Relaxed crystal structures

Hf2ON2 (P-3c1), relaxed in HSE06:
{"group": "P-3c1", "cell": {"a": 5.464, "c": 14.576}, "sites": [["Hf", "4d", "1/3", "2/3", 0.0262], ["Hf", "4d", "1/3", "2/3", 0.3186], ["Hf", "4c", 0, 0, 0.1389], ["O", "6f", 0.2939, 0, 0.25], ["N", "12g", 0.0316, 0.3678, 0.913]]}

Li2Bi2Nb2O9 (P-3c1), relaxed in HSE06:
{"group": "P-3c1", "cell": {"a": 5.154, "c": 19.65}, "sites": [["Bi", "4d", "1/3", "2/3", 0.0853], ["Nb", "4d", "1/3", "2/3", 0.3043], ["Li", "4c", 0, 0, 0.1791], ["O", "6f", 0.3573, 0, 0.25], ["O", "12g", 0.0261, 0.3543, 0.8646]]}

Li2Bi2Nb2O9 (P-3c1), relaxed in HSEsol:
{"group": "P-3c1", "cell": {"a": 5.12, "c": 17.972}, "sites": [["Bi", "4d", "1/3", "2/3", 0.071], ["Nb", "4d", "1/3", "2/3", 0.309], ["Li", "4c", 0, 0, 0.1742], ["O", "6f", 0.3544, 0, 0.25], ["O", "12g", 0.0266, 0.3533, 0.8744]]}

Ag2Ti4O9 (P-3c1), relaxed in HSE06:
{"group": "P-3c1", "cell": {"a": 5.228, "c": 14.394}, "sites": [["Ti", "4d", "1/3", "2/3", 0.0206], ["Ti", "4d", "1/3", "2/3", 0.3138], ["Ag", "4c", 0, 0, 0.1414], ["O", "6f", 0.3915, 0, 0.25], ["O", "12g", 0.0252, 0.4265, 0.9208]]}

Li2Zn2Mo2O9 (P-3c1), relaxed in HSE06:
{"group": "P-3c1", "cell": {"a": 5.113, "c": 13.779}, "sites": [["Zn", "4d", "1/3", "2/3", 0.0069], ["Li", "4d", "1/3", "2/3", 0.2737], ["Mo", "4c", 0, 0, 0.1454], ["O", "6f", 0.2766, 0, 0.25], ["O", "12g", 0.0082, 0.3183, 0.9157]]}

Li2Ga2Nb2O9 (P-3c1), relaxed in HSE06:
{"group": "P-3c1", "cell": {"a": 5.106, "c": 14.015}, "sites": [["Ga", "4d", "1/3", "2/3", 0.0268], ["Nb", "4d", "1/3", "2/3", 0.3228], ["Li", "4c", 0, 0, 0.1168], ["O", "6f", 0.358, 0, 0.25], ["O", "12g", 0.0293, 0.3809, 0.9189]]}

Li2Ti4O9 (P21/m), relaxed in HSE06:
{"group": "P2_1/m", "cell": {"a": 7.608, "b": 3.713, "c": 12.249, "beta": 100.93}, "sites": [["Ti", "2e", 0.2739, 0.25, 0.6206], ["Ti", "2e", 0.2053, 0.25, 0.8614], ["Ti", "2e", 0.1194, 0.25, 0.0918], ["Ti", "2e", 1.0345, 0.25, 0.329], ["Li", "2e", 0.4188, 0.25, 0.4284], ["Li", "2e", 0.6158, 0.25, 0.7509], ["O", "2e", 0.1768, 0.25, 0.4582], ["O", "2e", 0.0272, 0.25, 0.6984], ["O", "2e", 0.9492, 0.25, 0.926], ["O", "2e", 0.8774, 0.25, 0.154], ["O", "2e", 0.7974, 0.25, 0.3756], ["O", "2e", 0.4939, 0.25, 0.596], ["O", "2e", 0.377, 0.25, 0.7832], ["O", "2e", 0.2942, 0.25, 0.0111], ["O", "2e", 0.2303, 0.25, 0.2386]]}

Li2Ti4O9 (P3c1), relaxed in HSE06:
{"group": "P3c1", "cell": {"a": 5.012, "c": 13.607}, "sites": [["Li", "2a", 0, 0, 0.128], ["Ti", "2a", 0, 0, 0.3354], ["Li", "2b", "1/3", "2/3", 0.3052], ["Ti", "2b", "1/3", "2/3", 0.0203], ["Ti", "2c", "2/3", "1/3", 0.9763], ["Ti", "2c", "2/3", "1/3", 0.1923], ["O", "6d", 0.3221, 0.0339, 0.255], ["O", "6d", 0.0142, 0.3427, 0.9218], ["O", "6d", 0.9791, 0.6073, 0.0816]]}
